Relaxed structures from a DFT study of HNMe2 adsorbed on bare θ-TaN(0001), ending in Ta

They can include metastable forms and reference structures, such as a clean host or a free molecule. Learned potentials proposed many of the starting structures, and made any amorphous part.

A slab (C2H7N37Ta48), relaxed in r2SCAN+rVV10 with the first 36 atoms held:
94
Lattice="10.1499 0 0 -5.0749 8.79 0 0 0 30" pbc="T T F"
Ta 0 0 5
Ta 5.075 0 5
Ta 2.537 1.465 5
Ta 7.612 1.465 5
Ta 0 2.93 5
Ta 5.075 2.93 5
Ta -2.537 4.395 5
Ta 2.537 4.395 5
Ta 0 5.86 5
Ta 5.075 5.86 5
Ta -2.537 7.325 5
Ta 2.537 7.325 5
N 3.383 0 6.44
N 8.458 0 6.44
N 0.846 1.465 6.44
N 5.921 1.465 6.44
N -1.692 2.93 6.44
N 3.383 2.93 6.44
N 0.846 4.395 6.44
N 5.921 4.395 6.44
N -1.692 5.86 6.44
N 3.383 5.86 6.44
N -4.229 7.325 6.44
N 0.846 7.325 6.44
Ta 0 0 7.88
Ta 5.075 0 7.88
Ta 2.537 1.465 7.88
Ta 7.612 1.465 7.88
Ta 0 2.93 7.88
Ta 5.075 2.93 7.88
Ta -2.537 4.395 7.88
Ta 2.537 4.395 7.88
Ta 0 5.86 7.88
Ta 5.075 5.86 7.88
Ta -2.537 7.325 7.88
Ta 2.537 7.325 7.88
N 8.457 -0.001 9.322
N 0.846 1.464 9.321
N 5.92 1.464 9.322
N -1.692 2.929 9.321
N 3.382 2.929 9.322
N 0.843 4.397 9.325
N 5.92 4.395 9.321
N -1.689 5.859 9.325
N 3.382 5.859 9.322
N -4.229 7.324 9.322
N 0.844 7.321 9.325
N -1.692 8.789 9.322
Ta 0 0 10.765
Ta 2.537 1.466 10.766
Ta 7.612 1.465 10.767
Ta -0.001 2.932 10.769
Ta 5.074 2.93 10.765
Ta -2.536 4.395 10.769
Ta 2.535 4.398 10.77
Ta 0 5.86 10.785
Ta 5.075 5.86 10.766
Ta -2.534 7.324 10.77
Ta 2.536 7.323 10.769
Ta -0.001 8.788 10.769
N 3.381 0.002 12.176
N 0.844 1.463 12.171
N 5.918 1.462 12.173
N 3.38 2.932 12.173
N 8.456 2.927 12.176
N 0.841 4.398 12.193
N 5.919 4.392 12.17
N -1.687 5.858 12.193
N 3.385 5.86 12.176
N -4.226 7.324 12.173
N 0.843 7.32 12.195
N 3.382 8.787 12.173
Ta 5.083 0.024 13.636
Ta 2.53 1.467 13.643
Ta 7.609 1.459 13.646
Ta 0.007 2.905 13.632
Ta 5.07 2.929 13.641
Ta 2.549 4.372 13.638
Ta 7.586 4.389 13.632
Ta 5.08 5.855 13.643
Ta -2.564 7.324 13.638
Ta 2.553 7.345 13.636
Ta -5.073 8.786 13.641
Ta 0 5.862 13.763
N -0.047 5.805 16.086
H -0.552 4.922 16.181
H 1.779 4.783 16.385
H -1.857 6.859 16.364
H 1.851 6.545 16.62
H -0.378 7.818 16.608
C 1.247 5.65 16.783
C -0.843 6.844 16.771
H -0.893 6.641 17.847
H 1.088 5.511 17.858

A slab (C2H7N37Ta48), relaxed in r2SCAN+rVV10 with the first 36 atoms held:
94
Lattice="10.1499 0 0 -5.0749 8.79 0 0 0 30" pbc="T T F"
Ta 0 0 5
Ta 5.075 0 5
Ta 2.537 1.465 5
Ta 7.612 1.465 5
Ta 0 2.93 5
Ta 5.075 2.93 5
Ta -2.537 4.395 5
Ta 2.537 4.395 5
Ta 0 5.86 5
Ta 5.075 5.86 5
Ta -2.537 7.325 5
Ta 2.537 7.325 5
N 3.383 0 6.44
N 8.458 0 6.44
N 0.846 1.465 6.44
N 5.921 1.465 6.44
N -1.692 2.93 6.44
N 3.383 2.93 6.44
N 0.846 4.395 6.44
N 5.921 4.395 6.44
N -1.692 5.86 6.44
N 3.383 5.86 6.44
N -4.229 7.325 6.44
N 0.846 7.325 6.44
Ta 0 0 7.88
Ta 5.075 0 7.88
Ta 2.537 1.465 7.88
Ta 7.612 1.465 7.88
Ta 0 2.93 7.88
Ta 5.075 2.93 7.88
Ta -2.537 4.395 7.88
Ta 2.537 4.395 7.88
Ta 0 5.86 7.88
Ta 5.075 5.86 7.88
Ta -2.537 7.325 7.88
Ta 2.537 7.325 7.88
N 8.457 -0.001 9.322
N 0.846 1.464 9.321
N 5.92 1.464 9.322
N -1.692 2.929 9.321
N 3.382 2.929 9.321
N 0.843 4.397 9.325
N 5.92 4.395 9.321
N -1.689 5.859 9.325
N 3.382 5.859 9.322
N -4.229 7.324 9.322
N 0.844 7.321 9.325
N -1.692 8.789 9.322
Ta 0 0 10.765
Ta 2.537 1.466 10.766
Ta 7.612 1.465 10.767
Ta -0.001 2.932 10.769
Ta 5.074 2.93 10.765
Ta -2.535 4.395 10.768
Ta 2.535 4.398 10.77
Ta 0 5.86 10.785
Ta 5.075 5.86 10.766
Ta -2.534 7.324 10.77
Ta 2.536 7.323 10.769
Ta -0.001 8.788 10.769
N 3.381 0.002 12.176
N 0.844 1.463 12.171
N 5.918 1.463 12.173
N 3.38 2.932 12.173
N 8.456 2.927 12.176
N 0.841 4.398 12.193
N 5.919 4.392 12.17
N -1.687 5.857 12.193
N 3.385 5.86 12.176
N -4.226 7.324 12.173
N 0.842 7.32 12.195
N 3.382 8.787 12.173
Ta 5.083 0.024 13.635
Ta 2.53 1.467 13.643
Ta 7.609 1.459 13.646
Ta 0.008 2.905 13.633
Ta 5.07 2.929 13.641
Ta 2.549 4.372 13.637
Ta 7.586 4.388 13.632
Ta 5.08 5.855 13.643
Ta -2.564 7.324 13.638
Ta 2.553 7.345 13.636
Ta 5.076 8.786 13.641
Ta 0 5.862 13.763
N -0.051 5.81 16.085
H -0.525 4.91 16.182
H 1.807 4.851 16.395
H -1.895 6.806 16.353
H 1.819 6.615 16.618
H -0.449 7.811 16.607
C 1.246 5.701 16.787
C -0.883 6.823 16.767
H -0.934 6.618 17.841
H 1.089 5.565 17.862

A slab (C2H7N37Ta48), relaxed in r2SCAN+rVV10 with the first 36 atoms held:
94
Lattice="10.1499 0 0 -5.0749 8.79 0 0 0 30" pbc="T T F"
Ta 0 0 5
Ta 5.075 0 5
Ta 2.537 1.465 5
Ta 7.612 1.465 5
Ta 0 2.93 5
Ta 5.075 2.93 5
Ta -2.537 4.395 5
Ta 2.537 4.395 5
Ta 0 5.86 5
Ta 5.075 5.86 5
Ta -2.537 7.325 5
Ta 2.537 7.325 5
N 3.383 0 6.44
N 8.458 0 6.44
N 0.846 1.465 6.44
N 5.921 1.465 6.44
N -1.692 2.93 6.44
N 3.383 2.93 6.44
N 0.846 4.395 6.44
N 5.921 4.395 6.44
N -1.692 5.86 6.44
N 3.383 5.86 6.44
N -4.229 7.325 6.44
N 0.846 7.325 6.44
Ta 0 0 7.88
Ta 5.075 0 7.88
Ta 2.537 1.465 7.88
Ta 7.612 1.465 7.88
Ta 0 2.93 7.88
Ta 5.075 2.93 7.88
Ta -2.537 4.395 7.88
Ta 2.537 4.395 7.88
Ta 0 5.86 7.88
Ta 5.075 5.86 7.88
Ta -2.537 7.325 7.88
Ta 2.537 7.325 7.88
N 8.458 0 9.321
N 0.845 1.464 9.321
N 5.92 1.465 9.322
N -1.694 2.932 9.325
N 3.383 2.93 9.322
N 0.845 4.394 9.321
N 5.923 4.394 9.325
N -1.694 5.856 9.325
N 3.383 5.859 9.322
N 0.845 7.324 9.321
N 5.92 7.324 9.321
N -1.692 8.789 9.321
Ta 0 0 10.766
Ta 5.074 -0.001 10.766
Ta 2.538 1.464 10.765
Ta 7.611 1.468 10.77
Ta -0.001 2.932 10.769
Ta 5.078 2.93 10.77
Ta 2.537 4.395 10.767
Ta 7.611 4.394 10.785
Ta -0.001 5.858 10.769
Ta 5.078 5.86 10.77
Ta -2.539 7.322 10.769
Ta 2.537 7.325 10.765
N 8.454 0.001 12.172
N 0.846 1.464 12.171
N 5.918 1.462 12.176
N 3.384 2.926 12.172
N 8.455 2.933 12.193
N 0.847 4.394 12.176
N 5.924 4.394 12.196
N -1.695 5.853 12.191
N 3.384 5.859 12.173
N 0.846 7.323 12.171
N 5.918 7.326 12.176
N -1.694 8.785 12.172
Ta -0.002 0.005 13.643
Ta 7.624 1.442 13.637
Ta 2.537 1.457 13.641
Ta 0.015 2.909 13.633
Ta 5.042 2.924 13.636
Ta 2.542 4.392 13.648
Ta 0.012 5.874 13.633
Ta 5.043 5.864 13.637
Ta -2.527 7.341 13.634
Ta 2.535 7.327 13.641
Ta -0.002 8.781 13.642
Ta 7.607 4.393 13.763
N 7.631 4.361 16.086
H -1.502 4.37 16.189
H 7.629 2.264 16.355
H -2.558 6.45 16.402
H 6.053 3.058 16.583
H 6.031 5.626 16.609
C 7.127 3.146 16.759
C -3.045 5.552 16.786
H 7.312 3.2 17.838
H -2.861 5.474 17.863

A slab (C2H7N37Ta48), relaxed in rev-vdW-DF2 with the first 36 atoms held:
94
Lattice="10.1844 0 0 -5.0922 8.8199 0 0 0 30.102" pbc="T T F"
Ta 0 0 5.017
Ta 5.092 0 5.017
Ta 2.546 1.47 5.017
Ta 7.638 1.47 5.017
Ta 0 2.94 5.017
Ta 5.092 2.94 5.017
Ta -2.546 4.41 5.017
Ta 2.546 4.41 5.017
Ta 0 5.88 5.017
Ta 5.092 5.88 5.017
Ta -2.546 7.35 5.017
Ta 2.546 7.35 5.017
N 3.394 0 6.462
N 8.487 0 6.462
N 0.849 1.47 6.462
N 5.941 1.47 6.462
N -1.698 2.94 6.462
N 3.395 2.94 6.462
N 0.849 4.41 6.462
N 5.941 4.41 6.462
N -1.698 5.88 6.462
N 3.394 5.88 6.462
N -4.243 7.35 6.462
N 0.849 7.35 6.462
Ta 0 0 7.907
Ta 5.092 0 7.907
Ta 2.546 1.47 7.907
Ta 7.638 1.47 7.907
Ta 0 2.94 7.907
Ta 5.092 2.94 7.907
Ta -2.546 4.41 7.907
Ta 2.546 4.41 7.907
Ta 0 5.88 7.907
Ta 5.092 5.88 7.907
Ta -2.546 7.35 7.907
Ta 2.546 7.35 7.907
N 8.486 0 9.354
N 0.849 1.47 9.353
N 5.941 1.469 9.354
N -1.698 2.94 9.353
N 3.394 2.939 9.353
N 0.847 4.412 9.357
N 5.941 4.41 9.353
N -1.695 5.879 9.357
N 3.393 5.88 9.353
N -4.244 7.349 9.353
N 0.847 7.347 9.357
N -1.697 8.819 9.353
Ta 0 0 10.802
Ta 2.546 1.47 10.802
Ta 7.638 1.47 10.804
Ta -0.001 2.942 10.805
Ta 5.092 2.94 10.802
Ta -2.544 4.411 10.805
Ta 2.544 4.412 10.806
Ta 0 5.88 10.819
Ta 5.092 5.88 10.802
Ta -2.543 7.349 10.806
Ta 2.544 7.348 10.806
Ta 0 8.818 10.806
N 3.394 0 12.218
N 0.848 1.467 12.214
N 5.94 1.468 12.216
N 3.392 2.94 12.216
N 8.486 2.938 12.219
N 0.843 4.415 12.235
N 5.939 4.408 12.214
N -1.69 5.878 12.235
N 3.395 5.88 12.218
N -4.242 7.348 12.215
N 0.844 7.342 12.236
N 3.394 8.818 12.216
Ta 5.098 0.019 13.678
Ta 2.54 1.469 13.686
Ta 7.636 1.467 13.69
Ta 0.007 2.919 13.676
Ta 5.088 2.939 13.685
Ta 2.556 4.389 13.679
Ta 7.617 4.406 13.675
Ta 5.094 5.874 13.685
Ta -2.569 7.349 13.679
Ta 2.559 7.365 13.678
Ta -5.091 8.816 13.685
Ta 0.002 5.884 13.799
N -0.053 5.792 16.137
H -0.568 4.899 16.202
H 1.767 4.74 16.425
H -1.873 6.843 16.422
H 1.86 6.507 16.695
H -0.389 7.806 16.693
C 1.239 5.611 16.842
C -0.855 6.822 16.84
H 1.073 5.452 17.921
H -0.911 6.599 17.92

A slab (C2H7N37Ta48), relaxed in vdW-DF2 with the first 36 atoms held:
94
Lattice="10.427 0 0 -5.2135 9.03 0 0 0 30.819" pbc="T T F"
Ta 0 0 5.137
Ta 5.214 0 5.137
Ta 2.606 1.505 5.137
Ta 7.82 1.505 5.137
Ta 0 3.01 5.137
Ta 5.214 3.01 5.137
Ta -2.606 4.515 5.137
Ta 2.606 4.515 5.137
Ta 0 6.02 5.137
Ta 5.213 6.02 5.137
Ta -2.606 7.525 5.137
Ta 2.606 7.525 5.137
N 3.475 0 6.616
N 8.689 0 6.616
N 0.869 1.505 6.616
N 6.083 1.505 6.616
N -1.738 3.01 6.616
N 3.475 3.01 6.616
N 0.869 4.515 6.616
N 6.083 4.515 6.616
N -1.738 6.02 6.616
N 3.475 6.02 6.616
N -4.345 7.525 6.616
N 0.869 7.525 6.616
Ta 0 0 8.095
Ta 5.214 0 8.095
Ta 2.606 1.505 8.095
Ta 7.82 1.505 8.095
Ta 0 3.01 8.095
Ta 5.214 3.01 8.095
Ta -2.606 4.515 8.095
Ta 2.606 4.515 8.095
Ta 0 6.02 8.095
Ta 5.213 6.02 8.095
Ta -2.606 7.525 8.095
Ta 2.606 7.525 8.095
N 8.688 0 9.576
N 0.869 1.504 9.575
N 6.082 1.504 9.576
N -1.738 3.01 9.575
N 3.475 3.009 9.575
N 0.867 4.517 9.58
N 6.082 4.515 9.575
N -1.735 6.019 9.58
N 3.474 6.02 9.575
N 0.867 7.521 9.58
N 6.082 7.524 9.575
N -1.738 9.029 9.575
Ta 0 0 11.059
Ta 2.607 1.505 11.06
Ta 7.82 1.505 11.062
Ta -0.001 3.013 11.064
Ta 5.213 3.01 11.059
Ta -2.604 4.516 11.064
Ta 2.604 4.518 11.064
Ta 0 6.02 11.083
Ta 5.213 6.02 11.06
Ta -2.603 7.524 11.064
Ta 2.605 7.523 11.064
Ta -0.001 9.027 11.064
N 3.474 0.001 12.498
N 0.867 1.503 12.495
N 6.08 1.502 12.497
N 3.473 3.011 12.496
N 8.687 3.007 12.5
N 0.863 4.519 12.521
N 6.081 4.513 12.495
N -1.731 6.018 12.521
N 3.477 6.019 12.498
N -4.343 7.523 12.496
N 0.864 7.517 12.523
N 3.474 9.027 12.497
Ta 5.222 0.023 14.01
Ta 2.601 1.503 14.019
Ta 7.818 1.502 14.023
Ta 0.01 2.984 14.008
Ta 5.21 3.009 14.017
Ta 2.621 4.488 14.008
Ta 7.792 4.511 14.008
Ta 5.214 6.014 14.019
Ta -2.638 7.524 14.008
Ta 2.622 7.544 14.01
Ta 5.214 9.027 14.017
Ta 0.002 6.025 14.157
N -0.066 5.913 16.59
H -0.584 5.033 16.662
H 1.759 4.855 16.895
H -1.876 6.997 16.893
H 1.852 6.603 17.194
H -0.392 7.925 17.193
C 1.236 5.712 17.317
C -0.873 6.955 17.316
H 1.054 5.537 18.383
H -0.94 6.711 18.381
